Relaxed structures from a DFT study of Bi on Si's site at the 30° Shockley partial in Si (Fd-3m)

They can include metastable forms and reference structures, such as a clean host or a free molecule. Learned potentials proposed many of the starting structures, and made any amorphous part.

The defect in the dipole's cell (BiSi575, charge +1), relaxed in r2SCAN:
576
Lattice="20.5541 -18.8822 0.9265 19.5229 18.8822 -0.7957 0 0 15.3992" pbc="T T T"
Si 11.993 9.027 -0.323
Si 27.567 9.826 -0.263
Si 16.502 5.885 -0.153
Si 25.383 6.671 -0.175
Si 25.364 9.019 -0.183
Si 14.235 9.801 -0.204
Si 14.274 12.17 -0.183
Si 16.551 3.53 -0.087
Si 23.226 3.53 -0.073
Si 23.174 5.882 -0.126
Si 18.727 6.664 -0.124
Si 18.711 9.021 -0.139
Si 20.934 9.804 -0.134
Si 20.945 12.161 -0.104
Si 16.514 12.945 -0.115
Si 23.163 12.948 -0.13
Si 23.199 15.304 -0.064
Si 21.018 2.74 -0.049
Si 16.572 15.303 -0.041
Si 18.812 16.107 -0.016
Si 12.379 -0.41 0.139
Si 18.912 -0.398 0.079
Si 14.551 0.389 0.066
Si 21.116 0.386 0.058
Si 25.739 -2.745 0.244
Si 12.422 -2.777 0.266
Si 10.289 -6.034 0.437
Si 10.285 -3.726 0.437
Si 30.054 -3.54 0.39
Si 30.289 -5.899 0.489
Si 8.049 -6.725 0.557
Si 5.881 -2.773 0.672
Bi 32.571 -2.717 0.826
Si 5.954 -0.392 0.85
Si 3.79 0.409 0.943
Si 39.558 -0.407 1.071
Si 37.369 0.403 1.125
Si 4.065 2.764 1.164
Si 6.333 3.528 1.244
Si 32.848 -0.121 1.325
Si 6.375 5.893 1.318
Si 33.119 3.619 1.443
Si 33.135 5.958 1.485
Si 8.626 6.644 1.516
Si 28.699 6.723 1.612
Si 28.688 9.06 1.634
Si 10.875 9.834 1.574
Si 9.187 -0.624 1.716
Si 10.95 2.694 1.679
Si 30.894 2.92 1.664
Si 13.137 5.878 1.677
Si 26.506 5.899 1.738
Si 15.362 9.024 1.735
Si 13.174 3.515 1.759
Si 26.547 3.545 1.788
Si 19.845 5.879 1.809
Si 15.369 6.663 1.756
Si 22.061 6.662 1.8
Si 22.041 9.015 1.788
Si 17.594 9.804 1.783
Si 24.256 9.798 1.751
Si 24.257 12.147 1.776
Si 17.616 12.163 1.816
Si 19.844 12.951 1.831
Si 28.824 -0.373 1.932
Si 24.474 0.391 1.936
Si 17.68 2.742 1.86
Si 24.349 2.745 1.851
Si 19.897 3.525 1.865
Si 19.896 15.308 1.904
Si 22.12 16.107 1.885
Si 15.595 -0.4 2.04
Si 22.269 -0.401 1.974
Si 11.246 0.368 2.036
Si 17.8 0.391 2.001
Si 17.967 -16.108 2.1
Si 20.194 -15.317 2.082
Si 20.171 -3.536 2.11
Si 15.723 -2.753 2.127
Si 22.386 -2.753 2.115
Si 20.24 -12.959 2.153
Si 15.825 -12.151 2.208
Si 22.47 -12.179 2.168
Si 15.822 -9.803 2.232
Si 22.482 -9.82 2.196
Si 18.038 -9.023 2.193
Si 24.715 -9.044 2.242
Si 18.013 -6.671 2.179
Si 24.698 -6.682 2.219
Si 13.57 -5.904 2.243
Si 20.229 -5.889 2.168
Si 13.526 -3.551 2.192
Si 26.858 -3.53 2.224
Si 26.929 -5.895 2.298
Si 9.171 -2.883 2.328
Si 29.073 -2.702 2.318
Si 30.852 0.672 2.295
Si 29.197 -9.856 2.399
Si 11.387 -9.061 2.351
Si 11.375 -6.724 2.373
Si 31.444 -6.662 2.465
Si 6.944 -5.956 2.501
Si 6.964 -3.618 2.547
Si 33.713 -5.954 2.678
Si 7.258 0.366 2.698
Si 36.084 -2.766 2.847
Si 33.876 -3.62 2.945
Si 2.721 -0.407 2.862
Si 0.531 0.4 2.917
Si 36.309 -0.406 3.053
Si 34.163 0.437 3.192
Si 7.478 2.706 3.151
Si 34.212 2.811 3.333
Si 32.028 6.725 3.431
Si 9.748 3.432 3.535
Si 9.752 5.822 3.475
Si 11.994 9.025 3.531
Si 29.784 3.742 3.561
Si 29.784 6.046 3.554
Si 11.988 6.645 3.575
Si 27.582 9.812 3.587
Si 14.318 2.735 3.725
Si 27.653 2.774 3.715
Si 16.497 5.88 3.697
Si 23.184 5.882 3.722
Si 18.723 6.662 3.726
Si 25.394 6.674 3.672
Si 18.711 9.019 3.711
Si 25.37 9.024 3.665
Si 14.238 9.791 3.656
Si 20.934 9.805 3.715
Si 14.27 12.155 3.693
Si 20.951 12.162 3.744
Si 16.508 12.946 3.745
Si 23.173 12.95 3.717
Si 27.694 0.404 3.837
Si 21.027 2.741 3.799
Si 16.544 3.523 3.764
Si 23.234 3.528 3.774
Si 16.59 15.305 3.848
Si 23.221 15.307 3.781
Si 18.954 -0.396 3.916
Si 25.52 -0.397 3.909
Si 14.438 0.386 3.947
Si 21.158 0.389 3.896
Si 18.818 16.107 3.853
Si 21.278 -16.113 3.999
Si 23.521 -15.321 4.023
Si 19.052 -2.749 4.025
Si 12.225 -0.428 4.046
Si 16.899 -15.296 4.053
Si 23.576 -12.962 4.096
Si 16.924 -12.943 4.116
Si 19.143 -12.164 4.087
Si 19.146 -9.809 4.115
Si 21.369 -9.031 4.118
Si 21.345 -6.676 4.102
Si 16.901 -5.89 4.105
Si 23.569 -5.898 4.129
Si 16.845 -3.538 4.051
Si 23.506 -3.543 4.066
Si 12.415 -2.774 4.122
Si 25.719 -2.744 4.113
Si 25.818 -12.189 4.16
Si 12.509 -9.827 4.248
Si 25.841 -9.822 4.18
Si 14.714 -9.024 4.167
Si 14.692 -6.676 4.156
Si 28.085 -6.663 4.247
Si 28.081 -9.043 4.296
Si 10.245 -5.913 4.294
Si 30.325 -5.847 4.35
Si 10.226 -3.553 4.3
Si 30.343 -3.461 4.28
Si 8.047 -6.724 4.408
Si 5.923 -2.792 4.514
Si 6.135 -0.43 4.637
Si 32.622 -2.723 4.711
Si 3.928 0.392 4.747
Si 30.93 0.632 4.74
Si 32.982 -0.387 5.046
Si 39.505 -0.406 4.966
Si 37.316 0.403 5.037
Si 4.085 2.756 5.003
Si 6.348 3.52 5.077
Si 6.385 5.888 5.159
Si 33.133 3.635 5.274
Si 33.14 5.968 5.335
Si 30.933 2.885 5.385
Si 8.631 6.644 5.361
Si 10.875 9.838 5.426
Si 10.922 2.68 5.543
Si 13.128 5.866 5.531
Si 28.693 6.733 5.517
Si 28.686 9.067 5.511
Si 13.158 3.499 5.614
Si 26.54 3.549 5.64
Si 26.5 5.902 5.596
Si 15.364 6.65 5.609
Si 22.064 6.662 5.645
Si 15.364 9.01 5.588
Si 22.041 9.014 5.635
Si 17.595 9.798 5.633
Si 24.255 9.796 5.6
Si 24.254 12.144 5.63
Si 28.982 -0.354 5.692
Si 17.685 2.743 5.705
Si 24.343 2.747 5.709
Si 19.9 3.526 5.712
Si 19.847 5.879 5.656
Si 17.622 12.157 5.664
Si 19.85 12.948 5.679
Si 22.138 16.107 5.729
Si 15.63 -0.4 5.844
Si 17.826 0.391 5.821
Si 24.44 0.393 5.831
Si 19.915 15.305 5.754
Si 20.19 -15.314 5.94
Si 22.244 -0.401 5.852
Si 17.962 -16.109 5.963
Si 20.238 -12.957 6.006
Si 22.468 -12.172 6.021
Si 22.486 -9.813 6.046
Si 18.039 -9.022 6.045
Si 18.011 -6.67 6.033
Si 20.227 -5.89 6.021
Si 13.532 -3.554 6.04
Si 20.166 -3.536 5.965
Si 15.728 -2.753 5.968
Si 22.379 -2.753 5.971
Si 11.089 0.348 5.986
Si 15.829 -12.147 6.055
Si 15.823 -9.8 6.083
Si 24.72 -9.034 6.093
Si 24.71 -6.671 6.067
Si 13.575 -5.906 6.086
Si 26.945 -5.879 6.142
Si 26.911 -3.512 6.057
Si 29.15 -2.687 6.124
Si 29.201 -9.855 6.247
Si 11.387 -9.063 6.177
Si 11.379 -6.727 6.174
Si 31.447 -6.661 6.315
Si 9.146 -2.873 6.306
Si 6.939 -5.959 6.356
Si 6.947 -3.622 6.425
Si 33.693 -5.904 6.522
Si 33.742 -3.534 6.629
Si 36.005 -2.762 6.685
Si 2.786 -0.405 6.66
Si 0.595 0.401 6.729
Si 7.093 0.395 6.651
Si 36.158 -0.397 6.941
Si 9.142 -0.621 6.961
Si 7.449 2.724 7.021
Si 33.951 0.428 7.058
Si 34.162 2.791 7.176
Si 9.746 5.828 7.328
Si 32.028 6.726 7.281
Si 9.733 3.441 7.391
Si 29.848 3.555 7.39
Si 29.83 5.915 7.393
Si 11.985 6.645 7.425
Si 11.995 9.024 7.376
Si 27.566 9.829 7.44
Si 16.505 5.878 7.545
Si 25.382 6.671 7.525
Si 25.364 9.02 7.517
Si 14.236 9.801 7.495
Si 14.265 12.169 7.517
Si 27.844 0.422 7.632
Si 14.331 2.735 7.572
Si 27.66 2.769 7.557
Si 16.552 3.525 7.612
Si 23.225 3.531 7.626
Si 23.173 5.882 7.574
Si 18.729 6.662 7.575
Si 18.714 9.018 7.561
Si 20.936 9.802 7.566
Si 20.948 12.158 7.596
Si 16.507 12.95 7.585
Si 23.166 12.947 7.57
Si 23.208 15.303 7.636
Si 25.632 -0.395 7.728
Si 21.018 2.741 7.65
Si 16.572 15.31 7.661
Si 18.813 16.107 7.685
Si 21.295 -16.113 7.843
Si 12.379 -0.411 7.839
Si 18.911 -0.398 7.778
Si 14.551 0.388 7.765
Si 21.115 0.388 7.756
Si 16.866 -15.312 7.906
Si 23.534 -15.322 7.863
Si 23.583 -12.963 7.939
Si 19.133 -12.171 7.939
Si 16.834 -3.536 7.903
Si 23.525 -3.536 7.907
Si 19.04 -2.75 7.876
Si 25.752 -2.745 7.944
Si 16.911 -12.955 7.967
Si 25.825 -12.194 8.004
Si 19.145 -9.814 7.965
Si 25.844 -9.825 8.027
Si 14.707 -9.029 8.018
Si 21.369 -9.032 7.968
Si 14.68 -6.68 8.009
Si 21.35 -6.675 7.95
Si 16.89 -5.89 7.957
Si 23.576 -5.894 7.976
Si 12.422 -2.778 7.965
Si 12.492 -9.811 8.1
Si 28.082 -9.042 8.143
Si 28.085 -6.661 8.096
Si 10.288 -6.033 8.137
Si 10.284 -3.725 8.136
Si 30.328 -3.445 8.132
Si 30.321 -5.837 8.196
Si 8.049 -6.723 8.258
Si 5.887 -2.772 8.372
Si 32.596 -2.712 8.528
Si 5.956 -0.392 8.55
Si 3.793 0.411 8.643
Si 39.557 -0.407 8.771
Si 37.367 0.4 8.825
Si 4.068 2.765 8.864
Si 6.335 3.53 8.943
Si 32.821 -0.372 8.991
Si 6.377 5.894 9.017
Si 33.115 3.614 9.141
Si 33.134 5.953 9.184
Si 8.626 6.645 9.214
Si 28.699 6.722 9.314
Si 28.688 9.06 9.335
Si 10.875 9.835 9.271
Si 9.187 -0.624 9.416
Si 10.95 2.693 9.378
Si 30.907 2.879 9.358
Si 13.137 5.876 9.376
Si 26.505 5.899 9.438
Si 15.366 9.014 9.426
Si 24.348 2.746 9.55
Si 13.174 3.513 9.459
Si 26.546 3.546 9.486
Si 19.845 5.878 9.509
Si 15.371 6.656 9.452
Si 22.061 6.662 9.5
Si 22.041 9.014 9.488
Si 17.595 9.802 9.481
Si 24.256 9.798 9.452
Si 24.258 12.146 9.477
Si 17.617 12.162 9.508
Si 19.846 12.95 9.528
Si 28.828 -0.375 9.639
Si 24.471 0.392 9.632
Si 17.68 2.742 9.561
Si 19.897 3.524 9.566
Si 19.906 15.307 9.595
Si 22.127 16.107 9.581
Si 15.595 -0.4 9.74
Si 22.267 -0.4 9.671
Si 11.247 0.368 9.736
Si 17.8 0.39 9.701
Si 17.968 -16.113 9.8
Si 20.193 -15.317 9.781
Si 20.168 -3.536 9.807
Si 15.722 -2.753 9.827
Si 22.382 -2.753 9.806
Si 20.241 -12.961 9.852
Si 15.822 -12.154 9.908
Si 22.47 -12.179 9.867
Si 15.821 -9.805 9.931
Si 22.484 -9.82 9.895
Si 18.036 -9.025 9.892
Si 24.717 -9.042 9.94
Si 18.011 -6.672 9.878
Si 24.702 -6.68 9.916
Si 13.569 -5.903 9.943
Si 20.228 -5.89 9.866
Si 13.525 -3.551 9.892
Si 26.893 -3.529 9.909
Si 26.933 -5.892 9.991
Si 9.172 -2.883 10.029
Si 29.118 -2.704 9.983
Si 30.887 0.617 9.963
Si 29.199 -9.855 10.096
Si 11.386 -9.059 10.052
Si 11.374 -6.723 10.073
Si 31.451 -6.665 10.151
Si 6.945 -5.955 10.202
Si 6.965 -3.617 10.248
Si 33.7 -5.912 10.354
Si 33.754 -3.544 10.411
Si 7.259 0.365 10.398
Si 36.022 -2.771 10.515
Si 2.722 -0.407 10.56
Si 0.532 0.4 10.614
Si 36.292 -0.417 10.742
Si 34.128 0.386 10.838
Si 7.478 2.706 10.85
Si 34.201 2.769 11.014
Si 32.026 6.724 11.126
Si 9.748 3.431 11.234
Si 29.791 3.719 11.249
Si 9.752 5.822 11.173
Si 29.787 6.029 11.248
Si 11.993 9.023 11.224
Si 11.988 6.643 11.273
Si 14.239 9.787 11.336
Si 27.582 9.813 11.287
Si 14.271 12.148 11.346
Si 14.317 2.736 11.426
Si 27.651 2.773 11.412
Si 16.497 5.88 11.397
Si 23.183 5.881 11.422
Si 18.723 6.662 11.426
Si 25.393 6.674 11.372
Si 18.711 9.019 11.409
Si 25.37 9.024 11.366
Si 20.934 9.805 11.415
Si 20.951 12.162 11.442
Si 16.506 12.946 11.436
Si 23.172 12.95 11.417
Si 27.684 0.406 11.528
Si 21.026 2.741 11.499
Si 16.544 3.523 11.465
Si 23.233 3.528 11.473
Si 16.584 15.307 11.497
Si 23.221 15.307 11.481
Si 18.815 16.107 11.531
Si 18.953 -0.396 11.616
Si 25.513 -0.397 11.606
Si 14.438 0.386 11.647
Si 21.157 0.389 11.595
Si 21.279 -16.114 11.698
Si 16.885 -15.311 11.748
Si 23.521 -15.322 11.722
Si 19.051 -2.75 11.723
Si 12.226 -0.428 11.746
Si 16.918 -12.955 11.814
Si 23.575 -12.963 11.795
Si 19.137 -12.171 11.786
Si 19.142 -9.815 11.814
Si 21.366 -9.035 11.816
Si 21.342 -6.679 11.799
Si 16.9 -5.891 11.804
Si 23.566 -5.901 11.823
Si 16.845 -3.539 11.751
Si 23.5 -3.545 11.752
Si 12.415 -2.774 11.823
Si 25.712 -2.747 11.781
Si 25.817 -12.19 11.858
Si 12.507 -9.828 11.946
Si 25.839 -9.824 11.878
Si 14.713 -9.026 11.865
Si 14.691 -6.677 11.856
Si 28.082 -6.668 11.941
Si 28.08 -9.047 11.993
Si 10.245 -5.913 11.995
Si 30.322 -5.852 12.032
Si 10.226 -3.552 12.001
Si 30.333 -3.467 11.966
Si 8.047 -6.724 12.109
Si 5.923 -2.792 12.215
Si 32.621 -2.725 12.306
Si 6.135 -0.43 12.337
Si 3.927 0.391 12.446
Si 30.927 0.612 12.418
Si 32.979 -0.4 12.732
Si 39.5 -0.408 12.658
Si 37.308 0.4 12.722
Si 4.084 2.755 12.703
Si 6.347 3.517 12.776
Si 6.383 5.885 12.858
Si 33.129 3.626 12.952
Si 33.138 5.961 13.026
Si 30.932 2.865 13.079
Si 8.63 6.64 13.059
Si 10.873 9.83 13.122
Si 10.922 2.68 13.243
Si 13.127 5.867 13.23
Si 28.695 6.727 13.208
Si 28.688 9.062 13.207
Si 13.158 3.5 13.314
Si 26.539 3.548 13.337
Si 26.5 5.901 13.295
Si 15.363 6.655 13.307
Si 22.063 6.662 13.346
Si 15.36 9.018 13.281
Si 22.04 9.014 13.336
Si 17.594 9.799 13.331
Si 24.254 9.796 13.301
Si 24.253 12.144 13.331
Si 28.968 -0.349 13.383
Si 17.685 2.744 13.406
Si 24.342 2.746 13.408
Si 19.9 3.526 13.412
Si 19.847 5.88 13.356
Si 17.62 12.159 13.356
Si 19.848 12.949 13.375
Si 19.904 15.307 13.443
Si 22.13 16.107 13.425
Si 15.63 -0.4 13.544
Si 17.826 0.392 13.522
Si 24.436 0.392 13.528
Si 20.187 -15.317 13.637
Si 22.241 -0.402 13.551
Si 17.96 -16.112 13.657
Si 20.235 -12.96 13.704
Si 22.465 -12.176 13.719
Si 22.481 -9.818 13.745
Si 18.037 -9.024 13.743
Si 18.01 -6.672 13.732
Si 20.226 -5.891 13.719
Si 13.533 -3.555 13.74
Si 20.167 -3.537 13.662
Si 26.857 -3.527 13.735
Si 15.729 -2.753 13.668
Si 22.381 -2.755 13.664
Si 11.089 0.349 13.686
Si 15.827 -12.15 13.751
Si 15.822 -9.803 13.781
Si 24.713 -9.041 13.79
Si 24.698 -6.679 13.764
Si 13.575 -5.907 13.785
Si 26.931 -5.893 13.833
Si 29.073 -2.693 13.761
Si 29.197 -9.86 13.944
Si 11.388 -9.065 13.876
Si 11.379 -6.729 13.874
Si 31.439 -6.669 13.996
Si 9.145 -2.873 14.006
Si 6.938 -5.959 14.056
Si 6.946 -3.622 14.126
Si 33.851 -3.622 14.096
Si 33.706 -5.964 14.191
Si 36.05 -2.761 14.356
Si 2.782 -0.406 14.358
Si 0.59 0.398 14.424
Si 7.092 0.394 14.352
Si 36.163 -0.394 14.637
Si 9.142 -0.621 14.661
Si 33.968 0.462 14.72
Si 7.449 2.724 14.721
Si 34.17 2.819 14.862
Si 9.745 5.829 15.028
Si 32.03 6.722 14.976
Si 9.733 3.441 15.091
Si 29.845 3.556 15.079
Si 29.829 5.915 15.088
Si 11.984 6.646 15.125
Si 27.838 0.423 15.326
Si 14.331 2.736 15.272
Si 27.658 2.77 15.256
Si 25.627 -0.395 15.426
Si 21.29 -16.116 15.541
Si 16.875 -15.302 15.6
Si 23.53 -15.327 15.563
Si 23.577 -12.969 15.638
Si 19.136 -12.168 15.638
Si 21.349 -6.675 15.65
Si 16.837 -3.536 15.603
Si 23.516 -3.538 15.607
Si 19.044 -2.751 15.576
Si 16.913 -12.947 15.665
Si 25.819 -12.203 15.703
Si 19.145 -9.812 15.664
Si 25.831 -9.837 15.726
Si 14.707 -9.03 15.716
Si 21.368 -9.032 15.667
Si 14.681 -6.681 15.709
Si 16.891 -5.89 15.656
Si 23.575 -5.895 15.676
Si 12.493 -9.815 15.797
Si 28.068 -9.066 15.843
Si 28.051 -6.693 15.793
